Relaxed surfaces of Cl6Tl2Sn (Fm-3m)

Miller indices refer to the conventional cell with roughly a = 10.0 Å. A slab's termination, or an adsorbate's site, needn't be the most stable one. Unless it was free, the lattice is the bulk crystal's, which may come from another functional.

A (111) slab (18 Cl, 3 Sn and 6 Tl atoms), relaxed in r2SCAN with the first 9 atoms held:
27
Lattice="7.087 0 0 -3.5435 6.1375 0 0 0 28.8662" pbc="T T F"
Tl 0 0 12.986
Cl -1.728 3.094 13.022
Cl 1.728 3.094 13.022
Cl 0 6.087 13.022
Sn 0 4.092 14.433
Cl 0 2.096 15.844
Cl -1.728 5.089 15.844
Cl 1.728 5.089 15.844
Tl 3.543 2.046 15.88
Cl 0 2.028 7.239
Cl -1.787 5.123 7.239
Cl 1.787 5.123 7.239
Tl 3.543 2.046 7.597
Sn 0 0 8.567
Cl 1.714 0.99 10.047
Cl 5.373 0.99 10.047
Tl 0 4.092 10.04
Cl 3.543 4.158 10.047
Cl 1.829 1.056 18.82
Cl 5.258 1.056 18.82
Cl 3.543 4.025 18.82
Tl 0 4.092 18.826
Sn 3.543 2.046 20.299
Tl 0 0 21.269
Cl 3.543 0.018 21.627
Cl 1.787 3.06 21.627
Cl 5.3 3.06 21.627

A (331) slab (30 Cl, 5 Sn and 10 Tl atoms), relaxed in r2SCAN with the first 17 atoms held:
45
Lattice="7.087 0 0 3.5435 15.4457 0 0 0 26.9615" pbc="T T F"
Cl 3.543 4.937 11.742
Tl 7.087 4.878 11.756
Cl 5.359 12.61 11.799
Cl 8.815 12.61 11.799
Tl 0 0 12.906
Cl 1.815 7.713 12.864
Cl 5.272 7.713 12.864
Cl 7.087 15.386 12.92
Sn 7.087 13.007 13.481
Cl 7.087 10.628 14.041
Cl 1.728 2.855 14.098
Cl 5.359 2.855 14.098
Tl 3.543 10.568 14.056
Cl 7.087 5.631 15.219
Tl 3.543 5.691 15.205
Cl 5.359 13.403 15.163
Cl 8.815 13.403 15.163
Cl 1.802 1.247 7.257
Cl 5.285 1.247 7.257
Cl 7.087 4.011 8.396
Tl 3.543 3.881 8.627
Sn 7.087 1.615 8.816
Cl 1.784 6.906 9.517
Cl 5.303 6.906 9.517
Cl 3.543 14.725 9.511
Tl 7.087 15.024 9.579
Cl 1.712 2.035 10.601
Cl 5.375 2.035 10.601
Cl 3.543 9.714 10.66
Tl 7.087 9.519 10.94
Sn 3.543 7.332 11.128
Sn 7.087 3.236 15.833
Tl 3.543 1.049 16.022
Cl 7.087 0.854 16.301
Cl 5.255 8.533 16.361
Cl 8.919 8.533 16.361
Cl 1.76 3.662 17.445
Cl 5.327 3.662 17.445
Tl 7.087 10.99 17.382
Cl 3.543 11.289 17.451
Sn 3.543 8.953 18.145
Tl 7.087 6.687 18.335
Cl 3.543 6.557 18.566
Cl 5.345 9.321 19.705
Cl 8.829 9.321 19.705

A (110) slab (18 Cl, 3 Sn and 6 Tl atoms), relaxed in r2SCAN with the first 13 atoms held:
27
Lattice="7.087 0 0 0 10.0225 0 0 0 24.9434" pbc="T T F"
Cl 1.728 0 10.656
Cl 5.359 0 10.656
Cl 1.815 5.011 10.743
Cl 5.272 5.011 10.743
Tl 0 2.506 12.472
Cl 3.543 2.567 12.472
Sn 3.543 5.011 12.472
Tl 0 7.517 12.472
Cl 3.543 7.455 12.472
Cl 1.815 5.011 14.2
Cl 5.272 5.011 14.2
Cl 1.728 0 14.287
Cl 5.359 0 14.287
Cl 1.801 0 7.226
Cl 5.286 0 7.226
Sn 0 0 8.831
Cl 0 2.43 8.979
Cl 0 7.593 8.979
Tl 3.543 2.199 9.151
Tl 3.543 7.823 9.151
Tl 3.543 2.199 15.792
Tl 3.543 7.823 15.792
Cl 0 2.43 15.964
Cl 0 7.593 15.964
Sn 0 0 16.113
Cl 1.801 0 17.717
Cl 5.286 0 17.717

A (210) slab (30 Cl, 5 Sn and 10 Tl atoms), relaxed in r2SCAN with the first 23 atoms held:
45
Lattice="10.0225 0 0 -5.0112 11.2055 0 0 0 27.7365" pbc="T T F"
Cl 2.567 4.482 11.627
Sn 5.011 4.482 11.627
Cl 7.455 4.482 11.627
Cl 5.011 10.112 11.572
Cl 0 10.057 11.682
Tl 2.506 1.121 12.748
Tl 7.517 1.121 12.748
Cl 5.011 6.668 12.72
Cl 0 6.778 12.775
Cl 5.011 3.389 13.813
Cl 0 3.334 13.923
Cl -2.444 8.964 13.868
Sn 0 8.964 13.868
Cl 2.444 8.964 13.868
Cl 0 0.055 15.016
Tl -2.506 5.603 14.989
Tl 2.506 5.603 14.989
Cl 0 11.15 14.961
Sn 0 2.241 16.109
Cl 2.444 2.241 16.109
Cl 7.578 2.241 16.109
Cl 0 7.871 16.054
Cl 5.011 7.816 16.164
Cl -0.146 1.135 7.19
Cl 4.992 8.946 8.364
Tl 7.516 2.936 8.7
Sn 5.013 11.196 9.28
Cl -2.597 11.178 9.434
Cl 5.068 5.601 9.46
Cl 2.535 11.119 9.454
Cl -0.107 2.13 10.515
Cl 5.062 2.266 10.578
Tl 2.81 7.932 10.708
Tl -2.789 8.11 10.664
Tl -2.81 9.997 17.029
Tl 2.789 9.818 17.072
Cl -0.05 4.457 17.159
Cl 5.118 4.593 17.221
Cl -0.057 1.123 18.277
Cl -2.535 6.809 18.282
Cl 2.597 6.751 18.303
Sn 5.01 6.733 18.456
Tl 7.518 3.787 19.037
Cl 5.031 8.983 19.372
Cl 5.157 5.588 20.546
